Relaxed point defects in PbS (Pnma)

Each is one defect in a periodic cell, named by the atoms that it adds and removes. Nearby atoms may have rearranged, and its site needn't be the most stable one. Unless it was free, the lattice is the bulk crystal's, which may come from another functional.

Tl in place of one Pb atom (Pb23S24Tl, charge -1), relaxed in r2SCAN+rVV10:
48
Lattice="0 -4.202 -8.4726 0 -8.404 8.4726 -11.772 0 -4.2363" pbc="T T T"
S -10.084 -5.304 -10.228
Pb -7.4 -5.189 -10.008
S -4.174 -5.32 -8.828
S -7.588 -3.085 -8.148
Pb -10.294 -7.311 -7.91
Pb -10.314 -3.145 -7.929
Pb -4.466 -3.214 -6.979
S -1.757 -3.199 -6.665
S -10.089 -5.197 -6.054
S -10.053 -9.36 -6.041
Pb -7.388 -5.202 -5.751
Pb -7.364 -9.424 -5.709
Pb -1.466 -5.274 -4.826
S -4.159 -9.524 -4.598
S -4.197 -5.332 -4.582
S -7.558 -7.257 -3.869
S -7.566 -3.093 -3.892
Tl -10.466 -11.529 -3.74
Pb -10.292 -7.353 -3.641
Pb -10.302 -3.116 -3.632
Pb -4.406 -7.423 -2.728
Pb -4.412 -3.201 -2.724
S -1.675 -7.398 -2.433
S -1.686 -3.194 -2.424
S -10.078 -5.211 -1.787
S -10.087 -9.306 -1.714
Pb -7.399 -9.411 -1.516
Pb -7.363 -5.195 -1.48
Pb -1.432 -9.513 -0.595
Pb -1.448 -5.272 -0.589
Pb -1.434 -1.028 -0.587
S -4.18 -5.33 -0.352
S -4.178 -9.541 -0.349
S -7.535 -7.276 0.377
S -7.548 -3.072 0.351
Pb -10.281 -7.339 0.588
Pb -4.41 -7.423 1.485
Pb -4.419 -3.193 1.484
S -1.681 -7.401 1.801
S -1.685 -3.197 1.802
S -10.081 -9.472 2.38
Pb -7.377 -9.372 2.765
Pb -1.465 -9.473 3.648
Pb -1.439 -5.272 3.659
S -4.197 -9.537 3.881
S -7.485 -7.284 4.588
Pb -4.46 -7.409 5.715
S -1.68 -7.401 6.018

Tl in place of one Pb atom (Pb23S24Tl, charge +1), relaxed in r2SCAN+rVV10:
48
Lattice="0 -4.202 -8.4726 0 -8.404 8.4726 -11.772 0 -4.2363" pbc="T T T"
Pb -7.345 -5.263 -9.503
S -10.294 -5.168 -9.523
Pb -10.3 -7.368 -7.404
S -7.382 -7.357 -7.429
S -7.299 -3.158 -7.441
Pb -4.392 -3.138 -7.404
Pb -10.268 -3.132 -7.35
S -10.309 -9.52 -5.329
Pb -7.376 -9.456 -5.305
Pb -7.328 -5.26 -5.274
Pb -1.453 -5.257 -5.289
S -10.296 -5.242 -5.327
S -4.4 -5.237 -5.285
S -10.317 -0.953 -5.239
Tl -10.297 -11.575 -3.158
S -7.488 -11.549 -3.184
Pb -10.299 -7.367 -3.2
Pb -4.413 -7.356 -3.186
S -7.37 -7.347 -3.191
S -1.453 -7.344 -3.163
Pb -10.303 -3.155 -3.152
Pb -4.403 -3.151 -3.169
S -1.414 -3.162 -3.175
S -7.358 -3.148 -3.2
S -10.283 -9.533 -1.147
S -4.411 -9.47 -1.065
Pb -1.479 -9.452 -1.086
Pb -7.353 -9.448 -1.063
S -10.307 -5.252 -1.058
Pb -7.352 -5.257 -1.054
S -4.414 -5.253 -1.053
Pb -1.474 -5.253 -1.073
Pb -1.472 -1.059 -1.062
S -4.414 -1.038 -1.04
Pb -10.333 -7.371 1.008
Pb -4.416 -7.359 1.034
S -1.34 -11.557 1.058
S -1.477 -7.352 1.08
S -7.419 -7.339 1.052
Pb -4.411 -3.154 1.056
S -1.466 -3.155 1.074
Pb -1.459 -9.471 3.147
S -4.412 -9.457 3.182
Pb -7.362 -9.445 3.201
S -4.427 -5.27 3.181
Pb -1.499 -5.249 3.15
Pb -4.427 -7.369 5.27
S -1.535 -7.344 5.323

Tl in place of one Pb atom (Pb23S24Tl, atomic moments summing to 0.7 μB), loosely relaxed in r2SCAN+rVV10:
48
Lattice="0 -4.202 -8.4726 0 -8.404 8.4726 -11.772 0 -4.2363" pbc="T T T"
S -10.13 -5.27 -10.256
Pb -7.407 -5.197 -9.991
S -4.202 -5.321 -8.837
S -7.584 -3.101 -8.13
Pb -10.286 -7.335 -7.904
Pb -10.315 -3.129 -7.886
Pb -4.4 -3.2 -6.961
S -1.678 -3.187 -6.684
S -10.108 -9.411 -6.026
S -10.09 -5.222 -6.043
Pb -7.373 -9.423 -5.736
Pb -7.361 -5.2 -5.732
Pb -1.478 -5.265 -4.816
S -4.191 -9.519 -4.6
S -4.21 -5.328 -4.599
S -7.567 -7.287 -3.885
S -7.572 -3.083 -3.897
Tl -10.302 -11.542 -3.654
Pb -10.303 -7.34 -3.65
Pb -10.31 -3.133 -3.638
Pb -4.394 -7.409 -2.74
Pb -4.394 -3.207 -2.735
S -1.666 -7.387 -2.438
S -1.681 -3.192 -2.428
S -10.119 -9.358 -1.765
S -10.099 -5.219 -1.783
Pb -7.39 -9.405 -1.503
Pb -7.371 -5.198 -1.498
Pb -1.456 -9.49 -0.588
Pb -1.471 -5.265 -0.577
Pb -1.458 -1.046 -0.576
S -4.192 -9.526 -0.362
S -4.199 -5.326 -0.358
S -7.564 -7.272 0.354
S -7.544 -3.074 0.355
Pb -10.298 -7.344 0.546
Pb -4.409 -7.416 1.489
Pb -4.4 -3.198 1.492
S -1.679 -7.4 1.804
S -1.68 -3.19 1.804
S -10.099 -9.417 2.427
Pb -7.359 -9.38 2.74
Pb -1.477 -9.475 3.649
Pb -1.476 -5.267 3.652
S -4.2 -9.53 3.881
S -7.479 -7.277 4.59
Pb -4.414 -7.406 5.709
S -1.663 -7.398 6.02

One Pb vacancy (Pb31S32), relaxed in r2SCAN+rVV10:
63
Lattice="0 8.404 8.4727 0 8.404 -8.4727 -11.7727 -25.2121 0" pbc="T T T"
S -7.407 -7.354 -7.401
S -1.484 5.256 -7.411
Pb -7.371 -9.458 -5.283
Pb -7.371 -5.249 -5.283
S -4.401 -1.059 -5.284
Pb -1.469 3.154 -5.289
Pb -1.404 7.392 -5.331
S -10.285 -13.612 -5.232
Pb -10.296 -15.758 -3.259
Pb -10.308 -11.557 -3.169
S -7.38 -11.554 -3.165
S -7.372 -7.354 -3.169
S -7.38 -3.153 -3.165
Pb -4.422 -3.154 -3.171
Pb -4.41 1.051 -3.17
S -1.483 1.051 -3.177
S -1.504 5.251 -3.176
S -1.485 9.455 -3.173
Pb -7.372 -13.653 -1.052
S -10.285 -9.498 -1.099
S -4.402 -5.248 -1.062
Pb -7.372 -1.054 -1.052
S -4.384 -1.055 -1.061
S -4.384 3.156 -1.061
Pb -1.467 7.353 -1.056
Pb -1.467 11.556 -1.056
S -10.281 -17.862 -1.044
S -10.281 -13.653 -1.044
Pb -7.428 -9.411 -1.006
Pb -7.428 -5.296 -1.006
Pb -1.405 -1.009 -1.011
Pb -1.405 3.11 -1.011
Pb -10.295 -20.054 1.068
Pb -10.307 -15.758 1.07
S -7.369 -11.555 1.069
Pb -10.295 -11.461 1.068
S -7.303 -7.354 1.073
Pb -4.465 -7.354 1.067
S -7.369 -3.152 1.069
Pb -4.409 -3.15 1.065
Pb -4.382 1.051 1.064
S -1.558 1.051 1.062
S -1.484 5.249 1.062
Pb -4.409 5.251 1.065
S -1.447 9.455 1.06
Pb -7.429 -9.412 3.143
Pb -7.429 -5.295 3.143
Pb -1.404 3.113 3.142
S -10.283 -17.862 3.186
S -10.283 -13.654 3.186
S -10.285 -9.499 3.24
S -4.401 -5.244 3.189
S -4.389 -1.061 3.191
S -4.389 3.162 3.191
Pb -1.469 7.351 3.184
Pb -10.308 -11.555 5.304
S -7.367 -7.354 5.308
Pb -4.422 -3.149 5.302
Pb -4.407 1.051 5.3
S -1.504 5.254 5.297
Pb -10.294 -15.758 5.395
S -10.285 -13.613 7.373
S -4.402 -1.055 7.411

Bi in place of one Pb atom (BiPb23S24, charge +1), relaxed in r2SCAN+rVV10:
48
Lattice="0 -4.202 -8.4727 0 -8.404 8.4727 -11.7727 0 -4.2364" pbc="T T T"
S -10.084 -5.096 -10.294
Pb -7.3 -5.179 -9.907
S -7.615 -7.25 -8.098
S -7.573 -3.034 -8.073
Pb -10.344 -7.345 -7.837
Pb -10.308 -3.095 -7.82
Pb -4.354 -3.22 -7.003
S -1.621 -3.219 -6.721
S -10.113 -9.415 -6.006
S -10.089 -5.19 -6.006
Pb -7.351 -9.328 -5.749
Pb -7.33 -5.175 -5.704
Pb -1.463 -5.292 -4.847
S -4.184 -5.35 -4.633
S -7.629 -11.444 -3.861
S -7.601 -7.268 -3.876
S -7.588 -3.04 -3.848
Pb -10.311 -3.143 -3.656
Bi -10.21 -11.525 -3.563
Pb -10.327 -7.28 -3.647
Pb -4.404 -7.416 -2.773
Pb -4.395 -3.237 -2.778
S -1.691 -7.422 -2.469
S -1.674 -3.233 -2.474
S -10.089 -9.475 -1.859
S -10.096 -5.187 -1.794
Pb -7.304 -9.365 -1.458
Pb -7.355 -5.178 -1.491
Pb -1.49 -9.477 -0.597
Pb -1.484 -5.296 -0.609
Pb -1.495 -1.114 -0.606
S -4.219 -9.551 -0.392
S -4.206 -5.355 -0.382
S -4.23 -1.159 -0.383
S -7.612 -7.265 0.36
Pb -10.339 -7.302 0.618
Pb -4.401 -7.423 1.485
Pb -4.396 -3.242 1.485
S -1.674 -7.43 1.775
S -1.679 -3.224 1.771
S -10.099 -9.335 2.52
Pb -7.344 -9.416 2.732
Pb -1.466 -9.499 3.632
Pb -1.496 -5.297 3.621
S -4.192 -9.563 3.851
S -4.237 -5.36 3.86
Pb -4.375 -7.437 5.719
S -1.677 -7.424 6.025

Bi in place of one Pb atom (BiPb23S24, charge -1), loosely relaxed in r2SCAN+rVV10:
48
Lattice="0 -4.202 -8.4727 0 -8.404 8.4727 -11.7727 0 -4.2364" pbc="T T T"
S -10.049 -5.174 -10.244
Pb -7.26 -5.177 -9.91
S -4.218 -5.317 -8.857
S -7.567 -7.237 -8.097
S -7.537 -3.039 -8.09
Pb -10.326 -7.3 -7.762
Pb -10.321 -3.075 -7.749
Pb -4.393 -3.196 -7.037
S -1.598 -3.18 -6.772
S -10.096 -9.404 -5.955
S -10.044 -5.167 -5.968
Pb -7.336 -9.335 -5.718
Pb -7.297 -5.17 -5.677
Pb -1.437 -5.276 -4.928
S -4.238 -9.524 -4.622
S -4.194 -5.303 -4.629
S -7.63 -11.467 -3.88
S -7.575 -7.248 -3.858
S -7.544 -3.055 -3.828
Pb -10.324 -7.26 -3.568
Pb -10.311 -3.139 -3.567
Bi -10.266 -11.521 -3.456
Pb -4.419 -7.38 -2.804
Pb -4.415 -3.201 -2.796
S -1.68 -7.389 -2.533
S -1.653 -3.199 -2.521
S -10.096 -9.399 -1.802
S -10.091 -5.193 -1.71
Pb -7.289 -9.345 -1.419
Pb -7.352 -5.175 -1.437
Pb -1.451 -9.485 -0.685
Pb -1.446 -5.281 -0.68
Pb -1.445 -1.064 -0.682
S -4.224 -9.522 -0.386
S -4.201 -5.317 -0.382
S -7.585 -7.289 0.38
Pb -10.335 -7.325 0.719
Pb -4.433 -3.207 1.447
Pb -4.445 -7.392 1.457
S -1.713 -7.401 1.709
S -1.684 -3.202 1.706
S -10.068 -9.392 2.573
Pb -7.309 -9.413 2.774
Pb -1.434 -9.465 3.561
Pb -1.476 -5.278 3.551
S -4.201 -9.531 3.854
Pb -4.435 -7.407 5.692
S -1.72 -7.401 5.947

In in place of one Pb atom (InPb23S24, charge -1), relaxed in r2SCAN+rVV10:
48
Lattice="0 -4.202 -8.4727 0 -8.404 8.4727 -11.7727 0 -4.2364" pbc="T T T"
S -10.084 -5.192 -10.285
Pb -7.385 -5.159 -9.99
S -7.553 -7.239 -8.117
S -7.597 -3.057 -8.123
Pb -10.302 -7.28 -7.901
Pb -10.333 -3.124 -7.909
Pb -4.483 -3.237 -6.977
S -1.787 -3.22 -6.661
S -10.068 -9.336 -6.06
S -10.081 -5.177 -6.036
Pb -7.37 -9.396 -5.71
Pb -7.375 -5.175 -5.733
Pb -1.468 -5.291 -4.833
S -4.202 -5.363 -4.579
S -7.613 -11.45 -3.873
S -7.566 -7.24 -3.861
S -7.57 -3.059 -3.875
In -10.421 -11.51 -3.687
Pb -10.301 -7.338 -3.638
Pb -10.31 -3.09 -3.631
Pb -4.386 -7.455 -2.726
Pb -4.4 -3.217 -2.724
S -1.656 -7.435 -2.436
S -1.676 -3.206 -2.424
S -10.087 -9.358 -1.765
S -10.085 -5.183 -1.786
Pb -7.387 -9.394 -1.5
Pb -7.367 -5.173 -1.48
Pb -1.363 -9.591 -0.578
Pb -1.449 -5.295 -0.604
Pb -1.379 -0.995 -0.573
S -4.16 -9.582 -0.356
S -4.184 -5.36 -0.362
S -4.149 -1.136 -0.36
S -7.557 -7.251 0.378
Pb -10.293 -7.329 0.596
Pb -4.402 -7.459 1.463
Pb -4.41 -3.208 1.471
S -1.679 -7.429 1.792
S -1.679 -3.226 1.789
S -10.08 -9.445 2.39
Pb -7.377 -9.355 2.771
Pb -1.463 -9.499 3.638
Pb -1.447 -5.288 3.647
S -4.201 -9.556 3.879
S -4.172 -5.357 3.86
Pb -4.459 -7.425 5.72
S -1.698 -7.428 5.997

In in place of one Pb atom (InPb23S24, charge +1), loosely relaxed in r2SCAN+rVV10:
48
Lattice="0 -4.202 -8.4727 0 -8.404 8.4727 -11.7727 0 -4.2364" pbc="T T T"
S -10.14 -5.018 -10.156
Pb -7.313 -5.237 -9.81
S -7.607 -7.279 -7.982
S -7.578 -3.027 -7.99
Pb -10.3 -3.204 -7.92
Pb -10.348 -7.409 -7.729
Pb -4.345 -3.204 -7.051
S -1.613 -3.198 -6.867
S -10.135 -5.168 -5.977
S -10.124 -9.498 -5.861
Pb -7.304 -9.363 -5.657
Pb -7.357 -5.169 -5.611
Pb -1.507 -5.292 -4.913
S -4.262 -5.32 -4.747
S -7.385 -11.444 -3.761
S -7.601 -7.262 -3.792
S -7.598 -3.035 -3.726
Pb -10.338 -7.312 -3.609
In -9.86 -11.612 -3.501
Pb -10.338 -3.162 -3.537
Pb -4.403 -7.404 -2.823
Pb -4.404 -3.22 -2.817
S -1.673 -7.391 -2.587
S -1.674 -3.215 -2.573
S -10.158 -9.613 -2.002
S -10.142 -5.218 -1.675
Pb -7.349 -9.367 -1.394
Pb -7.384 -5.222 -1.388
Pb -1.481 -9.504 -0.651
Pb -1.495 -5.274 -0.699
Pb -1.501 -1.071 -0.662
S -4.25 -9.525 -0.516
S -4.235 -5.354 -0.478
S -4.281 -1.133 -0.48
S -7.624 -7.287 0.48
Pb -10.37 -7.315 0.769
Pb -4.406 -7.415 1.403
Pb -4.407 -3.206 1.412
S -1.678 -7.43 1.679
S -1.675 -3.207 1.666
Pb -7.3 -9.409 2.875
S -10.157 -9.005 2.983
Pb -1.465 -9.503 3.525
Pb -1.519 -5.285 3.556
S -4.226 -9.565 3.757
S -4.252 -5.336 3.753
Pb -4.346 -7.415 5.671
S -1.624 -7.413 5.908

In in place of one Pb atom (InPb23S24, atomic moments summing to 0.6 μB), loosely relaxed in r2SCAN+rVV10:
48
Lattice="0 -4.202 -8.4727 0 -8.404 8.4727 -11.7727 0 -4.2364" pbc="T T T"
S -10.116 -5.101 -10.275
Pb -7.376 -5.171 -9.956
S -7.583 -7.256 -8.088
S -7.593 -3.041 -8.081
Pb -10.295 -7.332 -7.871
Pb -10.304 -3.089 -7.848
Pb -4.409 -3.217 -6.999
S -1.698 -3.21 -6.712
S -10.118 -9.433 -5.973
S -10.092 -5.175 -6.015
Pb -7.367 -9.379 -5.741
Pb -7.361 -5.175 -5.721
Pb -1.468 -5.29 -4.849
S -4.203 -5.349 -4.606
S -7.556 -11.45 -3.852
S -7.592 -7.262 -3.86
S -7.586 -3.045 -3.832
In -10.143 -11.535 -3.606
Pb -10.316 -7.321 -3.642
Pb -10.31 -3.098 -3.638
Pb -4.397 -7.431 -2.756
Pb -4.396 -3.225 -2.756
S -1.679 -7.419 -2.445
S -1.676 -3.21 -2.444
S -10.116 -9.462 -1.852
S -10.097 -5.179 -1.754
Pb -7.383 -9.381 -1.494
Pb -7.365 -5.189 -1.499
Pb -1.427 -9.537 -0.58
Pb -1.461 -5.294 -0.607
Pb -1.434 -1.06 -0.583
S -4.203 -9.553 -0.376
S -4.197 -5.356 -0.37
S -4.202 -1.143 -0.368
S -7.606 -7.256 0.387
Pb -10.319 -7.317 0.606
Pb -4.407 -7.441 1.469
Pb -4.406 -3.229 1.475
S -1.689 -7.417 1.796
S -1.685 -3.222 1.792
S -10.106 -9.319 2.554
Pb -7.364 -9.379 2.744
Pb -1.454 -9.505 3.625
Pb -1.483 -5.291 3.633
S -4.197 -9.558 3.861
S -4.219 -5.349 3.864
Pb -4.399 -7.434 5.724
S -1.681 -7.426 6.017

Y in place of one Pb atom (Pb23S24Y, charge +1), relaxed in r2SCAN+rVV10:
48
Lattice="0 -4.202 -8.4727 0 -8.404 8.4727 -11.7727 0 -4.2364" pbc="T T T"
S -10.294 -5.099 -9.589
Pb -7.33 -5.27 -9.536
Pb -10.305 -7.357 -7.421
S -7.377 -7.352 -7.422
Pb -10.311 -3.158 -7.427
S -7.31 -3.155 -7.42
Pb -4.442 -3.145 -7.431
Pb -7.342 -9.458 -5.306
Pb -7.348 -5.258 -5.303
Pb -1.492 -5.257 -5.308
S -10.295 -5.211 -5.319
S -4.405 -5.242 -5.277
S -10.305 -9.607 -5.224
S -10.296 -0.945 -5.091
Y -10.296 -11.556 -3.171
S -7.544 -11.565 -3.195
S -7.364 -7.358 -3.186
Pb -4.422 -7.354 -3.2
Pb -10.308 -7.343 -3.182
S -1.446 -7.348 -3.159
Pb -10.297 -3.168 -3.188
S -7.349 -3.154 -3.178
Pb -4.417 -3.158 -3.2
S -1.428 -3.144 -3.153
S -10.301 -9.559 -1.25
Pb -7.356 -9.455 -1.084
S -4.418 -9.458 -1.051
Pb -1.498 -9.449 -1.076
Pb -7.345 -5.259 -1.069
Pb -1.487 -5.249 -1.082
Pb -1.474 -1.052 -1.062
S -10.303 -5.293 -1.019
S -4.414 -5.25 -1.043
S -4.407 -1.049 -1.025
S -7.397 -7.36 1.049
Pb -4.414 -7.35 1.034
Pb -4.408 -3.154 1.034
S -1.28 -11.542 1.085
Pb -10.295 -7.35 1.066
S -1.474 -7.35 1.075
S -1.459 -3.144 1.081
Pb -1.485 -9.453 3.146
Pb -7.349 -9.456 3.183
S -4.413 -9.452 3.192
S -4.423 -5.268 3.2
Pb -1.484 -5.25 3.154
Pb -4.387 -7.36 5.271
S -1.517 -7.347 5.316

Cl in place of one S atom (ClPb24S23, charge +1), relaxed in r2SCAN+rVV10:
48
Lattice="0 -4.202 -8.4727 0 -8.404 8.4727 -11.7727 0 -4.2364" pbc="T T T"
S -10.046 -5.164 -10.244
Pb -7.329 -5.217 -9.911
S -7.587 -7.278 -8.08
S -7.568 -3.025 -8.07
Pb -10.361 -7.323 -7.85
Pb -10.338 -3.113 -7.856
Pb -4.369 -3.231 -6.995
S -1.622 -3.218 -6.689
S -10.064 -9.402 -6.014
S -10.076 -5.186 -6.024
Pb -7.371 -9.216 -5.85
Pb -7.348 -5.167 -5.708
Pb -1.458 -5.303 -4.827
S -4.18 -5.355 -4.622
S -7.577 -7.254 -3.875
S -7.574 -3.04 -3.865
Pb -10.525 -11.529 -3.555
Pb -10.329 -7.314 -3.636
Pb -10.319 -3.109 -3.635
Pb -4.398 -7.423 -2.763
Pb -4.399 -3.237 -2.768
S -1.668 -7.421 -2.461
S -1.67 -3.234 -2.467
S -10.056 -9.413 -1.799
S -10.08 -5.185 -1.792
Pb -7.322 -9.32 -1.462
Pb -7.355 -5.189 -1.522
Pb -1.486 -9.459 -0.606
Pb -1.469 -5.296 -0.604
Pb -1.475 -1.128 -0.626
S -4.2 -9.557 -0.37
S -4.19 -5.354 -0.364
S -4.205 -1.147 -0.384
S -7.576 -7.251 0.353
Pb -10.314 -7.313 0.6
Pb -4.413 -7.417 1.509
Pb -4.37 -3.234 1.486
S -1.673 -7.429 1.778
S -1.66 -3.217 1.775
S -10.07 -9.371 2.466
Pb -7.37 -9.525 2.618
Pb -1.466 -9.48 3.648
Pb -1.481 -5.302 3.629
S -4.192 -9.559 3.866
S -4.212 -5.353 3.866
Cl -7.612 -7.245 4.558
Pb -4.372 -7.434 5.739
S -1.665 -7.418 6.034

Al in place of one Pb atom (AlPb23S24, charge -1), loosely relaxed in r2SCAN+rVV10:
48
Lattice="0 -4.202 -8.4727 0 -8.404 8.4727 -11.7727 0 -4.2364" pbc="T T T"
S -10.033 -5.056 -10.291
Pb -7.259 -5.254 -9.819
Pb -10.239 -2.701 -8.119
S -7.588 -3.166 -7.98
S -7.547 -7.22 -7.935
Pb -10.316 -7.278 -7.812
Pb -4.462 -3.26 -7.061
S -1.763 -3.306 -6.853
S -10.1 -9.193 -5.923
S -10.121 -5.17 -5.86
Pb -7.41 -9.324 -5.602
Pb -7.421 -5.184 -5.606
Pb -1.438 -5.299 -4.908
S -4.184 -5.388 -4.697
S -7.567 -3.013 -3.762
S -7.474 -11.494 -3.717
Pb -10.28 -7.332 -3.743
S -7.556 -7.238 -3.589
Pb -10.336 -3.175 -3.576
Al -9.673 -11.893 -3.418
Pb -4.403 -7.511 -2.809
Pb -4.4 -3.273 -2.833
S -1.635 -7.467 -2.558
S -1.666 -3.213 -2.607
S -10.457 -10.04 -2.462
S -10.095 -5.085 -1.64
Pb -7.369 -5.153 -1.398
Pb -7.736 -9.293 -1.179
Pb -1.354 -9.611 -0.676
Pb -1.454 -5.302 -0.747
Pb -1.467 -1.099 -0.657
S -4.185 -9.577 -0.472
S -4.21 -5.354 -0.514
S -4.25 -1.204 -0.43
S -7.508 -7.061 0.606
Pb -10.192 -7.581 0.654
Pb -4.373 -7.427 1.368
Pb -4.384 -3.269 1.447
S -1.623 -7.436 1.634
S -1.637 -3.268 1.706
Pb -7.312 -9.39 2.907
S -10.154 -8.82 3.11
Pb -1.552 -9.555 3.44
Pb -1.383 -5.36 3.566
S -4.292 -9.568 3.734
S -4.184 -5.412 3.775
Pb -4.378 -7.395 5.714
S -1.655 -7.507 5.879

Al in place of one Pb atom (AlPb23S24, charge +1), relaxed in r2SCAN+rVV10:
48
Lattice="0 -4.202 -8.4727 0 -8.404 8.4727 -11.7727 0 -4.2364" pbc="T T T"
S -10.301 -5.069 -9.749
Pb -7.301 -5.248 -9.465
S -7.365 -7.325 -7.483
Pb -10.282 -7.32 -7.396
S -7.195 -3.137 -7.42
Pb -10.277 -3.188 -7.254
Pb -4.427 -3.137 -7.337
S -10.293 -9.323 -5.545
S -10.279 -1.189 -5.36
S -10.31 -5.342 -5.27
S -4.415 -5.274 -5.332
Pb -7.412 -9.424 -5.241
Pb -7.313 -5.255 -5.21
Pb -1.456 -5.233 -5.219
S -8.118 -11.503 -3.259
S -7.39 -7.369 -3.224
S -1.478 -7.317 -3.246
S -7.344 -3.129 -3.22
S -1.402 -3.145 -3.173
Pb -10.294 -7.351 -3.134
Pb -4.399 -7.369 -3.119
Pb -10.275 -3.111 -3.142
Pb -4.389 -3.143 -3.109
Al -10.286 -11.54 -2.497
S -10.278 -9.687 -1.137
S -4.377 -9.503 -1.114
S -10.321 -5.357 -1.107
S -4.432 -5.302 -1.093
S -4.41 -1.059 -1.124
Pb -7.338 -9.453 -1.026
Pb -1.382 -9.413 -0.996
Pb -7.345 -5.242 -1.005
Pb -1.472 -5.245 -0.99
Pb -1.348 -1.034 -0.948
S -0.687 -11.493 0.976
S -7.456 -7.367 0.977
S -1.513 -7.368 1.024
S -1.456 -3.137 1.025
Pb -4.405 -7.352 1.111
Pb -4.392 -3.155 1.115
Pb -10.28 -7.27 1.151
S -4.404 -9.512 3.138
S -4.441 -5.277 3.105
Pb -1.461 -9.464 3.228
Pb -1.477 -5.231 3.22
Pb -7.408 -9.409 3.279
S -1.619 -7.364 5.241
Pb -4.364 -7.36 5.347
